Relaxed structures from a DFT study of these cases:
- In in place of one Ru atom in the top plane of the Ru(0001) surface
- In in place of one Ru atom 2.1 Å below the Ru(0001) surface
- In in place of one Ru atom 4.2 Å below the Ru(0001) surface

They can include metastable forms, forms that only their symmetry keeps from distorting, and reference structures, such as a clean host or a free molecule. Many lattices were held, and may come from another functional. Learned potentials proposed many of the starting structures, and made any amorphous part.

A slab (1 In and 53 Ru atoms), relaxed in rev-vdW-DF2 with the first 18 atoms held:
54
Lattice="8.127 0 0 -4.0635 7.0382 0 0 0 24.2" pbc="T T F"
Ru 0 1.564 5.5
Ru 2.709 1.564 5.5
Ru 5.418 1.564 5.5
Ru -1.355 3.91 5.5
Ru 1.354 3.91 5.5
Ru 4.064 3.91 5.5
Ru -2.709 6.256 5.5
Ru 0 6.256 5.5
Ru 2.709 6.256 5.5
Ru 1.355 0.782 7.637
Ru 4.064 0.782 7.637
Ru 6.772 0.782 7.637
Ru 0 3.128 7.637
Ru 2.709 3.128 7.637
Ru 5.418 3.128 7.637
Ru -1.355 5.474 7.637
Ru 1.355 5.474 7.637
Ru 4.064 5.474 7.637
Ru 0 1.564 9.766
Ru 2.709 1.564 9.766
Ru 5.418 1.565 9.752
Ru -1.356 3.909 9.753
Ru 1.355 3.908 9.755
Ru 4.065 3.909 9.752
Ru -2.709 6.256 9.766
Ru -0.001 6.257 9.755
Ru 2.71 6.257 9.755
Ru 1.355 0.782 11.931
Ru 4.066 0.781 11.917
Ru 6.77 0.781 11.917
Ru 0 3.13 11.917
Ru 2.709 3.13 11.917
Ru 5.418 3.128 11.929
Ru -1.352 5.472 11.917
Ru 1.355 5.474 11.929
Ru 4.062 5.472 11.917
Ru 5.419 1.582 14.035
Ru -1.369 3.901 14.036
Ru 4.079 3.901 14.036
Ru 0.001 1.563 14.066
Ru 2.709 1.563 14.066
Ru 1.355 3.91 14.051
Ru -2.709 6.256 14.066
Ru 0.001 6.256 14.051
Ru 2.709 6.255 14.051
Ru 4.028 0.721 16.122
Ru 6.81 0.72 16.122
Ru 1.355 0.782 16.136
Ru 0.072 3.126 16.122
Ru 2.639 3.127 16.122
Ru -1.319 5.536 16.122
Ru 1.355 5.474 16.1
Ru 4.029 5.536 16.122
In 5.419 3.128 16.702

A slab (1 In and 53 Ru atoms), relaxed in rev-vdW-DF2 with the first 18 atoms held:
54
Lattice="8.127 0 0 -4.0635 7.0382 0 0 0 24.2" pbc="T T F"
Ru 0 1.564 5.5
Ru 2.709 1.564 5.5
Ru 5.418 1.564 5.5
Ru -1.355 3.91 5.5
Ru 1.354 3.91 5.5
Ru 4.064 3.91 5.5
Ru -2.709 6.256 5.5
Ru 0 6.256 5.5
Ru 2.709 6.256 5.5
Ru 1.355 0.782 7.637
Ru 4.064 0.782 7.637
Ru 6.772 0.782 7.637
Ru 0 3.128 7.637
Ru 2.709 3.128 7.637
Ru 5.418 3.128 7.637
Ru -1.355 5.474 7.637
Ru 1.355 5.474 7.637
Ru 4.064 5.474 7.637
Ru 0.007 1.566 9.748
Ru 2.701 1.566 9.748
Ru -1.349 3.915 9.748
Ru 4.058 3.915 9.748
Ru -0.002 6.249 9.748
Ru 2.71 6.249 9.748
Ru 5.418 1.564 9.782
Ru 1.354 3.91 9.766
Ru -2.709 6.256 9.756
Ru 1.354 0.784 11.93
Ru 4.033 0.765 11.869
Ru 6.802 0.765 11.868
Ru -0.003 3.127 11.929
Ru 2.711 3.127 11.929
Ru 5.417 3.163 11.869
Ru -1.353 5.473 11.93
Ru 1.354 5.477 11.929
Ru 4.061 5.473 11.93
Ru 0.052 1.567 14.091
Ru 2.654 1.567 14.091
In 5.417 1.565 14.07
Ru 1.353 3.91 14.086
Ru -1.327 3.956 14.091
Ru 4.033 3.956 14.092
Ru -0.026 6.209 14.091
Ru 2.733 6.209 14.091
Ru -2.71 6.257 14.092
Ru 0.017 3.139 16.145
Ru 2.689 3.139 16.145
Ru 1.353 5.454 16.145
Ru 4.004 0.75 16.215
Ru 6.828 0.75 16.215
Ru 1.353 0.792 16.162
Ru 5.416 3.196 16.215
Ru -1.347 5.47 16.162
Ru 4.054 5.471 16.162

A slab (1 In and 53 Ru atoms), relaxed in rev-vdW-DF2 with the first 18 atoms held:
54
Lattice="8.127 0 0 -4.0635 7.0382 0 0 0 24.2" pbc="T T F"
Ru 0 1.564 5.5
Ru 2.709 1.564 5.5
Ru 5.418 1.564 5.5
Ru -1.355 3.91 5.5
Ru 1.354 3.91 5.5
Ru 4.064 3.91 5.5
Ru -2.709 6.256 5.5
Ru 0 6.256 5.5
Ru 2.709 6.256 5.5
Ru 1.355 0.782 7.637
Ru 4.064 0.782 7.637
Ru 6.772 0.782 7.637
Ru 0 3.128 7.637
Ru 2.709 3.128 7.637
Ru 5.418 3.128 7.637
Ru -1.355 5.474 7.637
Ru 1.355 5.474 7.637
Ru 4.064 5.474 7.637
Ru 2.71 1.536 9.711
Ru 1.332 3.923 9.711
Ru 4.087 3.923 9.711
Ru 0.006 1.567 9.761
Ru 5.413 1.567 9.761
Ru -1.354 3.908 9.766
Ru 2.71 6.249 9.761
Ru -2.71 6.256 9.766
Ru 0.002 6.256 9.766
In 2.711 3.127 11.934
Ru 1.32 0.729 11.957
Ru 4.101 0.729 11.957
Ru 6.774 0.781 11.95
Ru -0.061 3.122 11.957
Ru 5.483 3.122 11.957
Ru -1.353 5.473 11.968
Ru 1.329 5.53 11.957
Ru 4.092 5.53 11.957
Ru 0.002 1.561 14.111
Ru 5.422 1.561 14.111
Ru -1.351 3.908 14.117
Ru -2.705 6.254 14.117
Ru 0.002 6.254 14.117
Ru 2.712 6.256 14.111
Ru 2.712 1.55 14.18
Ru 1.346 3.915 14.179
Ru 4.077 3.914 14.18
Ru 1.354 0.775 16.187
Ru 4.069 0.775 16.187
Ru 6.775 0.78 16.165
Ru -0.004 3.126 16.187
Ru 2.712 3.127 16.194
Ru 5.427 3.126 16.187
Ru -1.352 5.472 16.169
Ru 1.354 5.478 16.188
Ru 4.069 5.478 16.187
